Relaxed structures: Ca4SiIBr3

In Ca4SiIBr3, every Ca atom was replaced by Zn, Sr or Pb. Each began in the structure of Ca4SiIBr3, and the atoms and the lattice relaxed within its symmetry.

Pb4SiIBr3 (P-43m), held on the lattice of Ca4SiIBr3, relaxed in LDA (Quantum ESPRESSO):
{"group": "P-43m", "cell": {"a": 6.799}, "sites": [["Br", "3d", 0, 0, 0.5], ["I", "1a", 0, 0, 0], ["Pb", "4e", 0.2696, 0.2696, 0.7304], ["Si", "1b", 0.5, 0.5, 0.5]]}
